Relaxed structures: β-Al1.5In0.25Ga0.25O3/β-Al0.5Ga1.5O3 on β-Al0.5Ga1.5O3(010)

Each layer is strained to the substrate's lattice, and an alloy is one ordered cell. In a superlattice, the layers' middles were held while the interfaces relaxed.

A superlattice of the two layers (Al28Ga25In3O84), relaxed in r2SCAN:
140
Lattice="5.761 0 0 -2.9107 11.788 0 0 0 20.935" pbc="T T T"
O 0.053 5.957 0.041
Al -0.101 7.805 0.005
Al 2.919 4.03 0.07
O -1.424 11.684 1.426
O 4.25 0.032 1.488
Ga 1.358 1.846 1.457
O 1.583 3.886 1.493
O 4.096 4.011 1.528
Ga -0.031 4.853 1.508
Ga 2.865 6.946 1.468
O -1.273 7.818 1.497
O 1.257 7.929 1.478
Ga 1.504 9.902 1.463
Ga 4.312 1.079 2.989
O 0.16 1.951 2.971
O 2.756 2.104 2.982
Al 2.942 4.04 3.011
O 0.025 5.909 3.002
O 2.811 5.899 2.98
Al -0.108 7.763 2.997
O 0.09 9.679 2.995
O 2.697 9.824 2.986
Ga -1.461 10.706 2.98
O 4.266 0.03 4.494
Ga 1.366 1.907 4.494
O 1.599 3.896 4.494
O 4.111 3.992 4.494
Ga -0.021 4.839 4.494
Ga 2.872 6.949 4.494
O -1.261 7.795 4.494
O 1.251 7.892 4.494
Ga 1.485 9.881 4.494
O -1.416 11.758 4.494
Ga 4.314 1.086 5.993
O 0.149 1.977 5.993
O 2.763 2.113 5.993
Al 2.954 4.045 5.993
O 0.026 5.896 5.993
O 2.824 5.892 5.993
Al -0.104 7.743 5.993
O 0.087 9.675 5.993
O 2.702 9.811 5.993
Ga -1.464 10.702 5.993
O 4.273 0.04 7.497
Ga 1.355 1.875 7.512
O 1.59 3.884 7.486
O 4.111 3.987 7.458
Ga -0.027 4.846 7.486
Ga 2.867 6.949 7.499
O -1.269 7.804 7.485
O 1.255 7.905 7.488
Ga 1.489 9.897 7.494
O -1.41 11.742 7.494
Al 2.931 4.011 8.913
Ga 4.31 1.073 9.018
O 2.737 2.061 9.021
O 0.05 5.949 8.951
O 2.814 5.898 9.019
Al -0.095 7.792 8.969
O 0.095 9.703 8.978
O 2.699 9.822 9.004
Ga -1.466 10.712 9.011
O 0.195 1.855 9.052
O 4.215 3.95 10.252
O 1.513 3.779 10.353
Ga 0.012 4.876 10.422
O 4.254 0.042 10.537
Al 1.343 1.797 10.524
Ga 2.882 7.041 10.474
O -1.241 7.854 10.47
O 1.251 7.953 10.489
Ga 1.496 9.925 10.518
O -1.432 11.705 10.55
In 2.965 4.044 11.91
O 0.055 5.933 11.938
Al 4.305 1.003 12.01
O 0.141 1.784 11.988
O 2.711 1.867 11.979
Al -0.082 7.821 11.977
O 0.065 9.747 12.024
O 2.708 9.885 12.049
Al -1.476 10.701 12.006
O 2.835 6.142 12.072
O 4.25 0.013 13.472
Al 1.3 1.733 13.49
O 1.442 3.714 13.45
O 4.33 3.884 13.454
Ga 0.039 4.928 13.467
Al 2.898 7.165 13.493
O -1.237 7.858 13.474
O 1.308 8.028 13.476
Al 1.471 9.942 13.487
O -1.444 11.648 13.487
Al 4.279 0.959 14.965
O 0.131 1.701 14.965
O 2.691 1.834 14.965
In 2.917 4.044 14.965
O 0.11 5.998 14.965
O 2.858 6.208 14.965
Al -0.06 7.869 14.965
O 0.087 9.771 14.965
O 2.668 9.902 14.965
Al -1.493 10.679 14.965
O 4.242 0.007 16.457
Al 1.29 1.696 16.457
O 1.417 3.712 16.457
O 4.326 3.908 16.457
Ga 0.03 4.944 16.457
Al 2.903 7.163 16.457
O -1.238 7.877 16.457
O 1.317 8.04 16.457
Al 1.478 9.951 16.457
O -1.451 11.617 16.457
Al 4.292 0.973 17.934
O 2.84 6.184 17.915
O 2.671 9.903 17.939
O 0.132 1.752 17.951
O 2.703 1.856 17.952
In 2.945 4.056 18.007
O 0.069 5.942 17.991
Al -0.08 7.828 17.969
O 0.075 9.746 17.965
Al -1.49 10.685 17.957
Al 1.341 1.776 19.413
Al 2.876 7.055 19.447
O 1.313 7.987 19.446
Al 1.471 9.913 19.417
O -1.433 11.673 19.432
O 1.328 11.771 19.387
Ga 0.002 4.879 19.507
O -1.276 7.809 19.455
O 1.503 3.778 19.568
O 4.202 3.955 19.662
O 2.812 5.945 20.841
Ga 4.3 1.044 20.89
O 0.177 1.848 20.866
O 2.732 2.054 20.896
O 0.056 9.728 20.883
O 2.697 9.895 20.859
Al -1.479 10.693 20.898
